Relaxed structures: LaPt on amorphous ZrO2

The learned potential PET-MAD made the oxide and the electrode by melting and quenching. DFT then relaxed the atoms toward forces of 0.1 eV/Å.

A periodic stack of oxide and electrode (La24O84Pt23Zr42), relaxed in r2SCAN:
173
Lattice="10.5 0 0 0 10.5 0 0 0 26.2973" pbc="T T T"
O 0.075 8.668 0.033
Zr 8.102 2.245 0.18
Zr 3.779 3.549 0.319
O 0.149 5.608 0.311
Zr 7.236 8.907 0.269
Zr 4.143 0.072 0.386
O 7.594 4.405 0.748
O 7.724 0.288 0.798
O 9.878 2.985 1.037
O 1.876 3.336 0.97
O 5.999 7.34 0.979
O 2.21 0.556 1.2
O 4.695 1.898 1.342
Zr 9.866 7.1 1.25
O 3.401 8.81 1.378
O 4.161 4.947 1.67
O 10.413 0.453 1.807
O 8.363 8.607 2.007
O 5.558 10.002 2.017
O 7.645 2.237 2.279
Zr 1.163 2.18 2.418
Zr 8.735 4.033 2.599
Zr 8.623 0.017 2.662
O 0.585 7.896 2.718
Zr 4.93 8.163 2.735
Zr 1.878 9.452 2.651
O 9.107 6.055 2.867
Zr 5.689 1.396 3.095
O 2.848 2.915 3.505
O 10.472 3.353 3.565
Zr 4.199 4.655 3.61
O 5.308 6.396 3.826
O 1.542 0.598 3.938
O 3.244 8.659 3.912
O 7.243 0.539 4.108
O 5.579 3.23 4.129
O 9.498 9.594 4.285
Zr 9.731 7.422 4.413
O 4.406 0.718 4.514
O 8.177 3.858 4.54
O 5.812 8.83 4.626
O 3 5.248 5.03
O 0.109 5.789 5.307
Zr 2.959 2.066 5.391
O 8.004 7.512 5.402
O 0.844 8.303 5.527
Zr 10.162 3.733 5.636
Zr 0.389 10.386 5.7
Zr 6.06 6.987 5.757
Zr 4.081 9.545 5.765
O 10.006 1.68 5.858
Zr 6.761 3.265 5.903
Zr 7.342 9.881 5.884
Zr 1.975 6.661 5.997
O 1.566 3.231 6.332
O 3.947 7.526 6.312
O 2.428 0.284 6.43
O 6.194 5.102 6.508
O 7.027 1.379 6.7
O 4.409 2.645 6.689
O 9.19 9.868 6.863
O 8.629 3.734 7.041
La 8.985 1.542 8.129
Pt 6.507 8.606 8.119
La 3.015 4.041 8.247
La 5.341 1.154 8.618
Pt 1.419 6.359 8.567
La 7.572 5.234 8.663
La 9.558 8.39 8.665
La 4.039 7.576 8.801
La 2.213 0.09 9.233
Pt 7.11 2.837 10.158
Pt 5.019 5.039 10.265
Pt 10.063 6.024 10.349
Pt 10.255 0.135 10.588
Pt 3.019 2.467 10.7
Pt 4.396 9.923 11.155
La 6.328 7.488 11.334
La 10.422 3.151 11.442
La 7.551 0.412 11.573
Pt 7.904 5.058 11.604
La 2.519 5.866 11.775
La 10.218 8.158 12.355
La 5.137 3.233 12.902
La 2.271 0.603 13.176
Pt 8.076 2.917 13.419
Pt 2.212 3.557 13.382
Pt 9.872 0.724 13.573
Pt 7.846 8.945 13.623
Pt 4.71 6.048 13.67
Pt 2.08 8.065 13.916
La 7.662 5.825 14.303
La 4.975 8.983 14.266
Pt 10.374 6.503 15.227
Pt 4.564 1.286 15.545
La 10.494 3.493 15.457
La 7.365 1.25 15.76
La 10.404 9.368 15.854
Pt 2.898 3.427 16.039
Pt 2.966 9.54 16.202
Pt 5.562 6.553 16.299
Pt 7.379 8.82 16.251
La 2.553 6.383 16.389
Pt 9.877 1.416 17.335
La 5.322 3.927 17.427
La 8.466 6.591 17.698
La 2.246 1.239 17.978
Pt 8.534 3.767 18.04
La 5.301 8.621 18.401
O 2.116 6.467 18.814
Zr 0.698 5.137 19.495
O 7.599 8.34 19.499
O 1.451 3.227 19.766
O 9.823 6.572 19.767
O 0.672 0.462 19.874
O 5.321 3.71 19.899
O 3.445 1.64 20.016
O 3.416 9.185 19.968
O 5.782 10.411 19.953
O 8.099 1.634 20.143
Zr 10.147 2.263 20.064
Zr 7.316 3.616 20.321
O 4.822 6.757 20.512
Zr 7.652 10.23 20.513
Zr 2.933 7.247 20.553
Zr 3.458 3.414 20.964
Zr 8.441 7.255 21.048
Zr 4.178 0.157 21.133
O 9.58 3.986 21.176
O 2.131 5.338 21.168
O 7.32 5.486 21.328
O 9.207 9.142 21.448
Zr 0.491 10.073 21.596
O 1.52 8.289 21.723
O 6.716 8.037 22.01
O 9.965 1.321 22.132
O 2.314 0.207 22.393
O 4.522 1.963 22.405
O 7.148 0.2 22.474
O 7.465 2.941 22.504
Zr 5.599 6.31 22.462
O 2.211 3.209 22.599
O 4.504 4.546 22.604
O 3.52 6.978 22.808
O 4.413 9.495 22.878
Zr 8.885 4.596 23.022
O 9.167 6.708 22.963
Zr 2.229 5.332 23.333
Zr 2.507 8.712 23.536
Zr 8.525 1.333 23.561
Zr 6.268 9.169 23.638
Zr 2.717 1.673 23.761
Zr 5.722 3.17 23.771
O 0.315 4.812 23.761
O 6.995 5.026 23.904
O 0.372 9.602 23.861
O 1.378 7.158 24.256
O 5.834 7.244 24.364
Zr 9.891 7.909 24.444
O 8.105 9.202 24.615
O 9.106 3.275 24.669
O 6.888 1.885 24.857
O 1.205 1.924 25.034
O 4.175 1.969 25.113
O 2.552 4.377 25.071
O 2.663 10.126 25.101
O 9.386 0.909 25.372
O 5.232 4.373 25.444
O 5.581 9.716 25.552
Zr 0.5 3.875 25.663
Zr 0.663 0.122 25.941
Zr 6.581 5.82 25.912
O 8.391 7.084 25.962

A periodic stack of oxide and electrode (La24O84Pt23Zr42), relaxed in r2SCAN:
173
Lattice="10.5 0 0 0 10.5 0 0 0 26.2156" pbc="T T T"
Zr 3.7 7.823 0.124
O 4.476 9.665 0.097
Zr 7.653 1.919 0.193
O 8.901 3.575 0.216
O 0.557 0.217 0.342
Zr 1.272 5.183 0.348
Zr 6.422 5.668 0.492
O 6.782 7.761 0.646
O 8.305 0.03 0.723
Zr 1.917 1.752 0.665
O 5.784 1.157 0.795
O 4.443 5.987 0.899
O 1.878 6.998 1.1
O 6.428 3.703 1.156
O 2.401 3.671 1.737
O 8.179 5.872 1.654
O 9.318 8.455 1.69
Zr 4.66 2.963 1.829
O 3.329 0.85 1.872
Zr 9.826 0.065 2.113
O 8.528 1.954 2.237
O 0.245 5.086 2.214
O 4.074 8.303 2.21
Zr 5.093 10.186 2.175
Zr 8.849 4.097 2.264
O 0.88 1.558 2.562
Zr 0.514 7.38 2.748
O 6.073 6.303 2.947
Zr 7.709 7.582 2.863
O 0.993 9.342 2.865
Zr 3.971 6.383 3.004
O 5.483 1.69 3.188
O 6.678 9.37 3.223
O 4.479 4.306 3.349
Zr 1.372 3.512 3.563
Zr 2.299 0.223 3.701
O 7.422 3.874 3.769
O 2.064 6.683 3.884
O 9.918 3.338 4.024
O 9.426 7.144 3.987
O 9.278 0.232 4.094
O 2.791 2.151 4.264
O 4.179 10.198 4.253
Zr 8.151 1.946 4.368
Zr 6.259 5.243 4.803
O 7.035 7.39 4.984
Zr 4.729 2.041 5.105
O 4.367 6.278 5.072
O 6.599 0.954 5.394
O 1.659 4.354 5.361
Zr 6.397 9.393 5.42
O 1.455 10.313 5.505
O 5.6 3.648 5.953
Zr 2.48 6.154 6.014
O 7.96 5.154 6.118
O 9.159 1.903 6.167
Zr 10.021 0.069 6.258
Zr 8.738 7.078 6.306
O 8.355 9.302 6.329
O 0.237 6.501 6.542
O 3.842 1.267 6.718
La 10.283 3.993 6.78
O 5.079 9.162 6.823
Zr 2.984 9.891 7.013
O 2.637 7.866 7.065
La 6.691 4.111 8.125
Pt 0.701 10.434 8.537
Pt 3.323 5.112 8.61
La 4.796 7.566 8.743
La 3.219 2.259 8.804
Pt 7.846 6.938 8.755
La 0.869 7.455 8.801
La 7.898 9.856 9.187
Pt 0.277 2.419 9.375
Pt 9.318 4.685 9.448
Pt 3.511 10.006 9.79
Pt 6.005 2.062 10.192
La 1.588 4.541 11.048
La 8.657 6.699 11.435
Pt 6.057 8.055 11.425
La 1.145 10.383 11.531
La 8.707 2.55 11.602
La 5.422 4.613 11.605
Pt 3.394 2.151 11.823
Pt 0.84 7.305 12.046
Pt 8.429 9.891 12.01
La 5.539 0.242 12.502
Pt 0.807 2.565 13.123
La 3.517 7.456 13.066
Pt 7.703 4.801 13.436
Pt 3.252 4.452 13.613
La 7.199 7.95 14.342
La 9.825 0.246 14.551
La 0.209 5.353 14.572
Pt 1.785 9.229 14.599
La 2.999 1.56 14.953
Pt 4.594 9.274 15.03
Pt 7.016 0.422 15.228
La 5.38 4.543 15.746
Pt 8.048 5.539 16.05
Pt 10.042 8.212 16.1
Pt 2.425 4.47 16.293
Pt 0.67 2.318 16.526
La 8.412 2.725 17.033
Pt 5.428 1.794 17.053
Pt 3.826 9.777 17.543
La 6.765 9.372 17.619
La 1.066 10.151 17.813
La 2.647 6.866 17.918
La 9.385 6.666 18.352
La 2.851 2.924 18.768
O 7.71 0.395 19.141
O 4.702 6.844 19.213
O 7.854 3.139 19.42
Zr 6.187 1.96 19.531
O 7.946 8.161 19.609
O 0.883 7.012 19.791
O 2.627 5.002 19.891
O 4.857 3.52 20.038
Zr 4.291 8.766 20.155
O 0.263 10.227 20.181
O 5.179 0.241 20.293
O 9.206 5.6 20.469
Zr 8.684 9.886 20.615
O 0.19 3.377 20.671
Zr 4.503 5.468 20.664
O 2.511 1.845 20.986
Zr 0.894 5.315 21.085
Zr 8.635 3.755 21.167
Zr 1.347 8.593 21.182
O 3.251 7.176 21.441
Zr 7.721 6.953 21.465
O 5.781 7.851 21.545
O 3.066 9.751 21.505
O 9.03 1.385 21.619
Zr 0.627 1.459 21.591
O 6.852 5.027 21.558
O 9.53 8.211 21.737
Zr 4.175 1.017 21.844
O 6.223 2.072 21.889
O 7.392 9.887 22.159
O 2.163 4.707 22.603
O 1.099 7.055 22.65
O 9.924 4.915 22.808
O 4.594 5.268 22.758
O 0.814 10.232 22.801
O 8.075 3.305 23.146
Zr 7.589 1.122 23.228
O 0.731 2.533 23.338
Zr 6.015 3.904 23.293
O 4.159 2.545 23.395
Zr 3.04 6.551 23.402
Zr 6.024 8.62 23.439
O 4.841 10.414 23.434
Zr 9.724 6.911 23.543
O 7.695 7.497 23.772
Zr 2.486 3.379 24.092
Zr 9.732 3.582 24.457
O 4.677 7.442 24.496
O 6.352 2.161 24.684
Zr 1.093 9.83 24.724
O 7.023 10.061 24.732
O 8.951 1.587 24.76
O 2.294 8.243 24.834
O 6.552 5 24.863
O 9.946 8.586 24.912
O 2.519 0.865 24.998
O 2.7 5.251 25.062
Zr 4.674 0.952 25.213
O 10.286 5.577 25.282
O 1.026 3.24 25.707
Zr 8.174 8.832 25.865
O 3.775 2.676 26.076

A periodic stack of oxide and electrode (La24O84Pt23Zr42), relaxed in r2SCAN:
173
Lattice="10.5 0 0 0 10.5 0 0 0 25.9665" pbc="T T T"
O 2.117 0.312 0.185
Zr 9.532 3.981 0.345
Zr 6.474 5.377 0.308
Zr 3.492 7.261 0.367
Zr 8.319 9.145 0.515
O 4.453 9.2 0.474
O 8.141 2.394 0.571
O 0.699 2.695 0.63
O 1.609 8.187 0.937
Zr 6.051 2.035 0.972
O 0.334 5.165 1.205
O 10.101 10.473 1.168
O 5.573 3.888 1.431
O 4.976 6.241 1.435
O 6.844 8.142 1.516
O 2.798 3.853 1.625
O 7.353 0.089 1.674
O 9.365 7.901 1.683
O 7.793 5.434 1.962
Zr 1.663 9.931 1.998
O 4.821 1.041 2.236
Zr 0.662 6.777 2.253
Zr 9.028 1.296 2.407
O 2.897 6.736 2.428
Zr 5.492 9.494 2.395
O 9.547 3.305 2.607
Zr 1.203 3.343 2.822
Zr 4.114 4.886 2.783
O 1.038 1.19 3.071
O 7.211 2.189 3.107
O 3.445 9.585 3.101
Zr 7.821 7.262 3.175
Zr 7.757 4.142 3.627
O 1.382 5.169 3.636
O 1.127 8.55 3.576
O 5.523 7.921 3.747
O 9.746 6.607 3.771
O 3.285 3.079 3.945
O 5.71 4.244 3.937
Zr 4.112 1.289 4.265
Zr 3.102 7.712 4.295
O 9.192 0.802 4.359
O 5.938 10.463 4.357
O 7.501 5.865 4.73
O 3.779 5.716 4.792
O 8.118 8.513 4.817
O 0.757 3.104 5.018
Zr 7.324 1.381 5.155
Zr 10.253 7.985 5.203
Zr 0.727 1.073 5.339
O 2.659 0.583 5.385
O 8.07 3.269 5.423
Zr 1.791 4.838 5.688
O 1.605 7.045 5.681
Zr 5.967 8.743 5.748
O 5.348 2.163 5.763
Zr 5.045 4.269 5.877
O 3.981 8.602 5.862
O 0.279 9.7 6.119
Zr 7.588 6.445 6.746
O 3.303 4.023 6.811
O 9.481 7.323 6.932
O 7.849 1.097 7.039
O 0.638 4.779 7.29
O 6.311 4.904 7.275
La 9.3 3.153 7.586
La 2.485 9.228 7.602
La 9.102 9.797 7.995
Pt 0.968 1.278 8.152
La 5.75 1.046 8.445
Pt 6.589 8.366 8.382
La 10.411 6.362 8.951
La 2.486 3.631 9.089
La 6.81 5.034 9.823
Pt 2.76 6.55 9.768
Pt 3.101 0.609 9.867
Pt 0.648 8.971 10.052
Pt 7.955 2.09 10.198
Pt 9.934 3.942 10.536
Pt 5.227 2.747 10.657
La 4.635 8.514 10.731
La 0.163 1.173 11.219
La 8.455 8.607 11.507
Pt 6.415 0.259 11.557
Pt 1.697 3.539 12.107
Pt 8.904 5.777 12.11
La 4.26 4.811 12.293
La 1.182 6.692 12.321
Pt 2.106 9.543 12.281
Pt 6.476 6.583 12.831
La 3.828 1.197 12.894
La 7.552 2.555 13.193
Pt 3.815 7.675 13.507
La 6.206 9.203 14.229
Pt 8.996 9.854 14.196
Pt 5.095 3.06 14.812
La 1.602 3.59 14.893
La 1.229 9.762 14.954
La 9.008 6.547 15.129
Pt 1.762 6.704 15.191
La 4.934 5.793 15.54
Pt 9.675 1.659 15.61
Pt 5.91 0.815 16.2
Pt 3.178 1.302 16.16
Pt 9.922 4.238 16.855
Pt 6.56 7.426 17.077
La 7.47 2.964 17.195
La 8.392 9.8 17.184
La 4.079 9.289 17.407
Pt 4.322 3.624 17.664
La 1.875 5.895 17.89
La 1.109 1.97 18.228
Zr 5.836 5.639 18.996
O 2.435 7.964 19.006
O 0.177 10.363 19.019
O 8.263 2.007 19.55
O 1.159 4.14 19.521
O 10.337 6.802 19.483
Zr 9.646 4.949 19.609
O 8.118 9.753 19.557
O 7.503 4.574 19.675
O 4.502 9.436 19.72
O 3.769 5.783 19.78
Zr 0.713 8.607 19.858
O 2.996 1.738 20.248
Zr 3.218 3.79 20.187
O 5.857 7.185 20.373
Zr 6.476 9.151 20.425
Zr 6.606 2.66 20.532
Zr 9.376 0.642 20.612
Zr 3.761 7.58 20.736
O 5.873 0.767 20.936
O 2.338 9.441 21.121
O 0.226 1.98 21.185
Zr 3.881 0.304 21.278
O 4.938 3.67 21.368
O 10.238 9.357 21.509
O 9.683 4.712 21.79
O 2.014 7.12 21.888
O 2.184 4.291 22.014
O 7.557 8.54 22.082
O 4.924 8.857 22.152
O 8.388 0.698 22.46
O 7.067 2.993 22.516
O 4.503 6.244 22.532
Zr 0.573 3.302 22.638
O 7.208 5.875 22.918
Zr 1.709 8.899 23.022
Zr 5.638 4.445 23.139
O 3.284 0.086 23.305
Zr 6.117 7.563 23.264
Zr 8.995 9.372 23.298
Zr 2.637 5.809 23.445
Zr 9.316 5.903 23.45
O 10.236 7.659 23.494
O 0.458 10.183 23.875
O 3.829 4.128 24.004
O 0.577 4.979 24.051
Zr 7.661 1.895 24.156
O 1.61 2.299 24.176
O 2.837 7.871 24.323
O 9.555 2.728 24.367
O 7.699 8.328 24.652
O 6.468 3.659 24.932
O 8.773 0.186 24.98
O 5.461 6.553 24.96
O 6.073 0.842 25.081
Zr 3.973 0.27 25.181
Zr 0.266 1.064 25.299
O 8.522 5.41 25.298
Zr 2.623 3.483 25.586
O 2.669 5.608 25.561
O 4.086 2.144 25.868
